Relaxed structures from a DFT study of WCl6 adsorbed on bare RuAl(110)

They can include metastable forms and reference structures, such as a clean host or a free molecule. Learned potentials proposed many of the starting structures, and made any amorphous part.

A slab (Al32Cl6Ru32W), relaxed in r2SCAN+rVV10 with the first 32 atoms held:
71
Lattice="11.9071 0 0 -5.9535 8.4196 0 0 0 27" pbc="T T F"
Al 1.488 0 5
Al 4.465 0 5
Al 7.442 0 5
Al 10.419 0 5
Ru 0 2.105 5
Ru 2.977 2.105 5
Ru 5.954 2.105 5
Ru 8.93 2.105 5
Al -1.488 4.21 5
Al 1.488 4.21 5
Al 4.465 4.21 5
Al 7.442 4.21 5
Ru -2.977 6.315 5
Ru 0 6.315 5
Ru 2.977 6.315 5
Ru 5.954 6.315 5
Ru 0 0 7.105
Ru 2.977 0 7.105
Ru 5.954 0 7.105
Ru 8.93 0 7.105
Al -1.488 2.105 7.105
Al 1.488 2.105 7.105
Al 4.465 2.105 7.105
Al 7.442 2.105 7.105
Ru -2.977 4.21 7.105
Ru 0 4.21 7.105
Ru 2.977 4.21 7.105
Ru 5.954 4.21 7.105
Al -4.465 6.315 7.105
Al -1.488 6.315 7.105
Al 1.488 6.315 7.105
Al 4.465 6.315 7.105
Al 7.459 0.02 9.224
Al 10.403 0.001 9.222
Ru -0.003 2.098 9.187
Ru 2.982 2.104 9.19
Ru 5.947 2.116 9.202
Ru 8.945 2.115 9.195
Al -1.473 4.217 9.227
Al 1.478 4.202 9.154
Al 4.462 4.207 9.217
Al 7.431 4.214 9.186
Ru -2.973 6.31 9.189
Ru 0.001 6.323 9.178
Ru 2.974 6.312 9.211
Ru 5.941 6.301 9.211
Al -4.471 8.404 9.199
Al -1.481 8.413 9.174
Al 1.524 1.944 11.214
Al 4.459 2.044 11.236
Al 7.452 2.127 11.204
Al 1.505 6.343 11.206
Al 4.44 6.304 11.248
Ru 5.966 0.018 11.319
Ru 11.833 0.003 11.325
Al -1.49 2.274 11.284
Ru 0.163 4.191 11.299
Ru 8.856 4.271 11.27
Al -1.419 6.222 11.286
Al 7.386 6.39 11.278
Ru -2.907 8.329 11.266
Ru 2.942 4.179 11.445
Ru 8.949 0.052 11.474
Ru 5.894 4.2 11.555
Cl 10.537 0.888 13.232
Cl 1.391 7.645 13.2
W 4.256 4.101 13.448
Cl 1.594 4.026 13.565
Cl 6.628 4.102 13.879
Cl 4.111 2.022 14.383
Cl 4.077 6.024 14.638

A slab (Al32Cl6Ru32W), relaxed in rev-vdW-DF2 with the first 32 atoms held:
71
Lattice="11.9714 0 0 -5.9857 8.465 0 0 0 27.1458" pbc="T T F"
Al 1.496 0 5.027
Al 4.489 0 5.027
Al 7.482 0 5.027
Al 10.475 0 5.027
Ru 0 2.116 5.027
Ru 2.993 2.116 5.027
Ru 5.986 2.116 5.027
Ru 8.978 2.116 5.027
Al -1.496 4.233 5.027
Al 1.496 4.233 5.027
Al 4.489 4.233 5.027
Al 7.482 4.233 5.027
Ru -2.993 6.349 5.027
Ru 0 6.349 5.027
Ru 2.993 6.349 5.027
Ru 5.986 6.349 5.027
Ru 0 0 7.143
Ru 2.993 0 7.143
Ru 5.986 0 7.143
Ru 8.978 0 7.143
Al -1.496 2.116 7.143
Al 1.496 2.116 7.143
Al 4.489 2.116 7.143
Al 7.482 2.116 7.143
Ru -2.993 4.233 7.143
Ru 0 4.233 7.143
Ru 2.993 4.233 7.143
Ru 5.986 4.233 7.143
Al -4.489 6.349 7.143
Al -1.496 6.349 7.143
Al 1.496 6.349 7.143
Al 4.489 6.349 7.143
Al 1.498 0.002 9.248
Al 4.479 0.004 9.25
Al 7.481 0.005 9.221
Al 10.486 0.005 9.249
Ru 0 2.115 9.242
Ru 2.994 2.115 9.241
Al -1.501 4.227 9.233
Al 1.497 4.232 9.229
Al 4.494 4.227 9.233
Ru -2.982 6.34 9.232
Ru 0.006 6.348 9.237
Ru 2.987 6.35 9.238
Ru 5.975 6.34 9.232
Ru 5.984 2.123 9.254
Ru 8.98 2.124 9.254
Al 7.481 4.218 9.282
Al 7.483 6.249 11.238
Ru 6.013 0.004 11.322
Ru 8.949 0.008 11.318
Al 1.497 2.176 11.335
Ru -0.009 4.253 11.307
Ru 3.005 4.25 11.309
Al -1.488 6.4 11.342
Al 4.478 6.404 11.342
Ru 0.053 0.006 11.381
Ru 2.942 0.005 11.381
Al 4.464 2.071 11.361
Al 7.48 2.146 11.354
Al 10.503 2.072 11.363
Ru -2.936 4.226 11.427
Ru 5.928 4.229 11.429
Al 1.498 6.343 11.384
Cl -4.485 7.64 13.388
Cl -2.886 4.649 13.802
Cl 5.886 4.652 13.801
W 7.484 5.83 15.132
Cl -2.777 7.002 16.106
Cl 5.777 7.009 16.105
Cl 7.482 4.216 16.738

A slab (Al32Cl6Ru32W), relaxed in vdW-DF2 with the first 32 atoms held:
71
Lattice="12.2309 0 0 -6.1155 8.6486 0 0 0 27.7344" pbc="T T F"
Al 1.528 0 5.136
Al 4.586 0 5.136
Al 7.644 0 5.136
Al 10.702 0 5.136
Ru 0 2.162 5.136
Ru 3.058 2.162 5.136
Ru 6.116 2.162 5.136
Ru 9.173 2.162 5.136
Al -1.529 4.324 5.136
Al 1.529 4.324 5.136
Al 4.586 4.324 5.136
Al 7.644 4.324 5.136
Ru -3.058 6.487 5.136
Ru 0 6.487 5.136
Ru 3.058 6.487 5.136
Ru 6.116 6.487 5.136
Ru 0 0 7.298
Ru 3.058 0 7.298
Ru 6.116 0 7.298
Ru 9.173 0 7.298
Al -1.528 2.162 7.298
Al 1.529 2.162 7.298
Al 4.586 2.162 7.298
Al 7.644 2.162 7.298
Ru -3.058 4.324 7.298
Ru 0 4.324 7.298
Ru 3.058 4.324 7.298
Ru 6.116 4.324 7.298
Al -4.586 6.487 7.298
Al -1.528 6.487 7.298
Al 1.529 6.487 7.298
Al 4.586 6.487 7.298
Al 1.53 0 9.434
Al 4.577 0.003 9.446
Al 7.643 0.006 9.418
Al 10.713 0.004 9.446
Ru 0.001 2.161 9.437
Ru 3.059 2.16 9.437
Ru 6.113 2.173 9.447
Ru 9.175 2.173 9.448
Al -1.538 4.32 9.433
Al 1.531 4.323 9.426
Al 4.596 4.321 9.434
Ru -3.051 6.474 9.438
Ru 0.007 6.485 9.432
Ru 3.051 6.487 9.432
Ru 6.11 6.476 9.438
Al 7.643 4.312 9.493
Al 7.646 6.392 11.513
Ru 0.048 0.019 11.601
Ru 3.013 0.019 11.602
Ru 9.14 0.003 11.567
Al 4.569 2.113 11.598
Al 10.725 2.114 11.597
Al 1.529 2.222 11.586
Al 7.641 2.191 11.584
Ru -0.009 4.341 11.553
Ru 3.07 4.337 11.556
Al -1.517 6.537 11.573
Al 1.532 6.47 11.625
Al 4.572 6.541 11.574
Ru 0.031 8.646 11.571
Ru -2.998 4.315 11.685
Ru 6.057 4.319 11.686
Cl -4.573 7.629 13.909
Cl -2.92 4.57 14.219
Cl 5.985 4.59 14.222
W 7.654 5.724 15.636
Cl -2.835 6.856 16.696
Cl 5.932 6.877 16.705
Cl 7.647 3.976 17.165

A slab (Al32Cl6Ru32W), relaxed in rev-vdW-DF2 with the first 32 atoms held:
71
Lattice="11.9714 0 0 -5.9857 8.465 0 0 0 27.1458" pbc="T T F"
Al 1.496 0 5.027
Al 4.489 0 5.027
Al 7.482 0 5.027
Al 10.475 0 5.027
Ru 0 2.116 5.027
Ru 2.993 2.116 5.027
Ru 5.986 2.116 5.027
Ru 8.978 2.116 5.027
Al -1.496 4.233 5.027
Al 1.496 4.233 5.027
Al 4.489 4.233 5.027
Al 7.482 4.233 5.027
Ru -2.993 6.349 5.027
Ru 0 6.349 5.027
Ru 2.993 6.349 5.027
Ru 5.986 6.349 5.027
Ru 0 0 7.143
Ru 2.993 0 7.143
Ru 5.986 0 7.143
Ru 8.978 0 7.143
Al -1.496 2.116 7.143
Al 1.496 2.116 7.143
Al 4.489 2.116 7.143
Al 7.482 2.116 7.143
Ru -2.993 4.233 7.143
Ru 0 4.233 7.143
Ru 2.993 4.233 7.143
Ru 5.986 4.233 7.143
Al -4.489 6.349 7.143
Al -1.496 6.349 7.143
Al 1.496 6.349 7.143
Al 4.489 6.349 7.143
Ru -0.003 2.107 9.231
Ru 3 2.121 9.246
Ru 5.977 2.125 9.249
Ru 8.991 2.122 9.235
Al 1.5 4.221 9.208
Al 7.469 4.235 9.22
Ru -2.991 6.347 9.23
Ru 0.002 6.358 9.224
Al -4.497 8.456 9.246
Al -1.488 8.46 9.224
Al 7.503 0.013 9.271
Al -1.488 4.242 9.263
Al 4.488 4.229 9.272
Ru 2.991 6.339 9.262
Ru 5.972 6.338 9.258
Al 4.469 8.463 9.269
Al 1.524 1.985 11.303
Al 4.493 2.05 11.329
Al 7.491 2.124 11.271
Al -1.524 2.282 11.341
Ru 0.114 4.212 11.306
Ru 8.891 4.298 11.307
Al 1.516 6.337 11.281
Al 4.467 6.338 11.328
Ru -2.935 8.39 11.31
Ru 6.006 0.009 11.359
Ru 11.895 0.008 11.37
Al -1.448 6.276 11.362
Al -4.546 6.44 11.351
Ru 8.992 0.041 11.519
Ru 2.976 4.193 11.541
Ru 5.957 4.228 11.566
Cl 10.582 0.884 13.292
Cl 1.405 7.658 13.268
W 4.43 4.136 13.539
Cl 1.962 4.082 13.797
Cl 6.864 4.122 13.855
Cl 4.419 2.022 14.447
Cl 4.388 6.115 14.679

A slab (Al32Cl6Ru32W), relaxed in vdW-DF2 with the first 32 atoms held:
71
Lattice="12.2309 0 0 -6.1155 8.6486 0 0 0 27.7344" pbc="T T F"
Al 1.528 0 5.136
Al 4.586 0 5.136
Al 7.644 0 5.136
Al 10.702 0 5.136
Ru 0 2.162 5.136
Ru 3.058 2.162 5.136
Ru 6.116 2.162 5.136
Ru 9.173 2.162 5.136
Al -1.529 4.324 5.136
Al 1.529 4.324 5.136
Al 4.586 4.324 5.136
Al 7.644 4.324 5.136
Ru -3.058 6.487 5.136
Ru 0 6.487 5.136
Ru 3.058 6.487 5.136
Ru 6.116 6.487 5.136
Ru 0 0 7.298
Ru 3.058 0 7.298
Ru 6.116 0 7.298
Ru 9.173 0 7.298
Al -1.528 2.162 7.298
Al 1.529 2.162 7.298
Al 4.586 2.162 7.298
Al 7.644 2.162 7.298
Ru -3.058 4.324 7.298
Ru 0 4.324 7.298
Ru 3.058 4.324 7.298
Ru 6.116 4.324 7.298
Al -4.586 6.487 7.298
Al -1.528 6.487 7.298
Al 1.529 6.487 7.298
Al 4.586 6.487 7.298
Al 4.598 -0.001 9.422
Ru -0.007 2.154 9.434
Ru 3.061 2.176 9.444
Ru 6.108 2.179 9.442
Ru 9.192 2.16 9.437
Al 1.532 4.311 9.403
Al 7.641 4.325 9.409
Ru -3.057 6.491 9.419
Ru 0.003 6.499 9.428
Al -4.6 8.641 9.447
Al 7.666 0.011 9.476
Al -1.528 4.338 9.456
Al 4.585 4.32 9.485
Ru 3.05 6.467 9.473
Ru 6.104 6.466 9.453
Al 4.565 8.639 9.463
Al 1.55 2.023 11.536
Al 4.592 2.108 11.545
Al 7.662 2.16 11.491
Ru 0.111 4.31 11.535
Al 1.55 6.461 11.537
Ru 6.122 0.031 11.601
Al -1.57 2.367 11.599
Ru 9.066 4.406 11.553
Al -1.489 6.413 11.596
Al 4.571 6.459 11.551
Al -4.644 6.603 11.581
Ru -2.997 8.583 11.556
Ru 6.032 8.643 11.602
Ru 9.194 0.025 11.744
Ru 3.063 4.268 11.86
Ru 6.094 4.314 11.854
Cl 10.792 1.069 13.615
Cl 1.436 7.726 13.589
W 4.59 4.223 13.897
Cl 2.088 4.144 14.238
Cl 7.109 4.241 14.229
Cl 4.638 2.103 14.899
Cl 4.565 6.247 15.052
